Relaxed crystal structures

KZr2SbTe2 (P-3m1), relaxed in r2SCAN+rVV10:
{"group": "P-3m1", "cell": {"a": 4.19, "c": 11.447}, "sites": [["Sb", "1a", 0, 0, 0], ["Zr", "2d", "1/3", "2/3", 0.1356], ["Te", "2d", "2/3", "1/3", 0.2877], ["K", "1b", 0, 0, 0.5]]}

CsTi3Sb4Te (P6/mmm), relaxed in r2SCAN+rVV10:
{"group": "P6/mmm", "cell": {"a": 5.653, "c": 9.355}, "sites": [["Cs", "1a", 0, 0, 0], ["Ti", "3g", 0.5, 0, 0.5], ["Te", "1b", 0, 0, 0.5], ["Sb", "4h", "1/3", "2/3", 0.2486]]}

CsTi9Sb6Te6 (P-31m), relaxed in r2SCAN+rVV10:
{"group": "P-31m", "cell": {"a": 6.833, "c": 15.712}, "sites": [["Ti", "1a", 0, 0, 0], ["Ti", "2c", "1/3", "2/3", 0], ["Sb", "6k", 0.3328, 0, 0.1006], ["Ti", "2e", 0, 0, 0.2051], ["Ti", "4h", "1/3", "2/3", 0.2039], ["Te", "6k", 0.6632, 0, 0.3062], ["Cs", "1b", 0, 0, 0.5]]}

Hf2Ge2SbTe (P4/nmm), relaxed in r2SCAN+rVV10:
{"group": "P4/nmm", "origin": 2, "cell": {"a": 3.814, "c": 17.19}, "sites": [["Ge", "4f", 0.75, 0.25, 0.2472], ["Hf", "2c", 0.25, 0.25, 0.371], ["Hf", "2c", 0.25, 0.25, 0.8753], ["Te", "2c", 0.25, 0.25, 0.5627], ["Sb", "2c", 0.25, 0.25, 0.056]]}

HfZr2Ge3Sb2Te (P4/nmm), relaxed in r2SCAN+rVV10:
{"group": "P4/nmm", "origin": 2, "cell": {"a": 3.826, "c": 25.852}, "sites": [["Ge", "2a", 0.75, 0.25, 0], ["Ge", "4f", 0.75, 0.25, 0.3336], ["Zr", "2c", 0.25, 0.25, 0.0838], ["Zr", "2c", 0.25, 0.25, 0.7491], ["Hf", "2c", 0.25, 0.25, 0.416], ["Sb", "2c", 0.25, 0.25, 0.8706], ["Sb", "2c", 0.25, 0.25, 0.2044], ["Te", "2c", 0.25, 0.25, 0.5404]]}

CsZr12Ge12Sb8Te4 (Fmmm), relaxed in r2SCAN+rVV10:
{"group": "Fmmm", "cell": {"a": 5.353, "b": 16.036, "c": 42.824}, "sites": [["Cs", "4a", 0, 0, 0], ["Sb", "8i", 0, 0, 0.4302], ["Te", "16m", 0, 0.1673, 0.0675], ["Zr", "8i", 0, 0, 0.098], ["Zr", "16m", 0, 0.3337, 0.0975], ["Ge", "16j", 0.25, 0.25, 0.1487], ["Ge", "32p", 0.2502, 0.0836, 0.1487], ["Zr", "8i", 0, 0, 0.3012], ["Zr", "16m", 0, 0.1668, 0.1989], ["Sb", "8i", 0, 0, 0.2278], ["Sb", "16m", 0, 0.3333, 0.2278]]}

CsZr12Si12Sb8Te4 (Fmmm), relaxed in r2SCAN+rVV10:
{"group": "Fmmm", "cell": {"a": 5.256, "b": 15.744, "c": 42.909}, "sites": [["Cs", "4a", 0, 0, 0], ["Sb", "8i", 0, 0, 0.4299], ["Te", "16m", 0, 0.167, 0.0674], ["Zr", "8i", 0, 0, 0.0991], ["Zr", "16m", 0, 0.3331, 0.0986], ["Si", "16j", 0.25, 0.25, 0.1489], ["Si", "32p", 0.2505, 0.0837, 0.1488], ["Zr", "8i", 0, 0, 0.3023], ["Zr", "16m", 0, 0.1667, 0.1979], ["Sb", "8i", 0, 0, 0.2282], ["Sb", "16m", 0, 0.3333, 0.2282]]}

CsHf12Ge12Sb8Te4 (Fmmm), relaxed in r2SCAN+rVV10:
{"group": "Fmmm", "cell": {"a": 5.311, "b": 15.929, "c": 42.619}, "sites": [["Cs", "4a", 0, 0, 0], ["Sb", "8i", 0, 0, 0.43], ["Te", "16m", 0, 0.1677, 0.0683], ["Hf", "8i", 0, 0, 0.0992], ["Hf", "16m", 0, 0.3341, 0.0988], ["Ge", "16j", 0.25, 0.25, 0.1492], ["Ge", "32p", 0.2499, 0.0836, 0.1493], ["Hf", "8i", 0, 0, 0.3011], ["Hf", "16m", 0, 0.1668, 0.1991], ["Sb", "8i", 0, 0, 0.2275], ["Sb", "16m", 0, 0.3333, 0.2276]]}

CsZr6Nb6Ge12Sb8Te4 (Fmmm), relaxed in r2SCAN+rVV10:
{"group": "Fmmm", "cell": {"a": 5.286, "b": 15.838, "c": 42.118}, "sites": [["Cs", "4a", 0, 0, 0], ["Sb", "8i", 0, 0, 0.4299], ["Te", "16m", 0, 0.1671, 0.069], ["Zr", "8i", 0, 0, 0.1018], ["Zr", "16m", 0, 0.334, 0.1011], ["Ge", "16j", 0.25, 0.25, 0.1524], ["Ge", "32p", 0.2505, 0.0837, 0.1524], ["Nb", "8i", 0, 0, 0.2995], ["Nb", "16m", 0, 0.1667, 0.2007], ["Sb", "8i", 0, 0, 0.2282], ["Sb", "16m", 0, 0.3333, 0.2283]]}

CsZr12Ge12Sb8Te4 (Cmmm), relaxed in r2SCAN+rVV10:
{"group": "Cmmm", "cell": {"a": 5.361, "b": 60.139, "c": 5.367}, "sites": [["Cs", "2a", 0, 0, 0], ["Te", "4i", 0, 0.452, 0], ["Te", "4j", 0, 0.048, 0.5], ["Zr", "4i", 0, 0.0706, 0], ["Zr", "4j", 0, 0.4299, 0.5], ["Ge", "16r", 0.2503, 0.1059, 0.2504], ["Zr", "4i", 0, 0.3584, 0], ["Zr", "4j", 0, 0.1416, 0.5], ["Sb", "4i", 0, 0.1621, 0], ["Sb", "4j", 0, 0.3379, 0.5], ["Sb", "4i", 0, 0.3061, 0], ["Sb", "4j", 0, 0.1939, 0.5], ["Zr", "4i", 0, 0.214, 0], ["Zr", "4j", 0, 0.286, 0.5], ["Ge", "8m", 0.25, 0.25, 0.25]]}

CsZr12Ge12Sb8Te4 (I4/mmm), relaxed in r2SCAN+rVV10:
{"group": "I4/mmm", "cell": {"a": 3.802, "c": 113.242}, "sites": [["Cs", "2a", 0, 0, 0], ["Te", "4e", 0, 0, 0.4755], ["Zr", "4e", 0, 0, 0.0368], ["Ge", "8g", 0, 0.5, 0.0554], ["Zr", "4e", 0, 0, 0.4256], ["Sb", "4e", 0, 0, 0.0852], ["Sb", "4e", 0, 0, 0.3979], ["Zr", "4e", 0, 0, 0.1128], ["Ge", "8g", 0, 0.5, 0.1319], ["Zr", "4e", 0, 0, 0.349], ["Sb", "4e", 0, 0, 0.1618], ["Sb", "4e", 0, 0, 0.3213], ["Zr", "4e", 0, 0, 0.1895], ["Ge", "8g", 0, 0.5, 0.2084], ["Zr", "4e", 0, 0, 0.2724], ["Te", "4e", 0, 0, 0.2384]]}
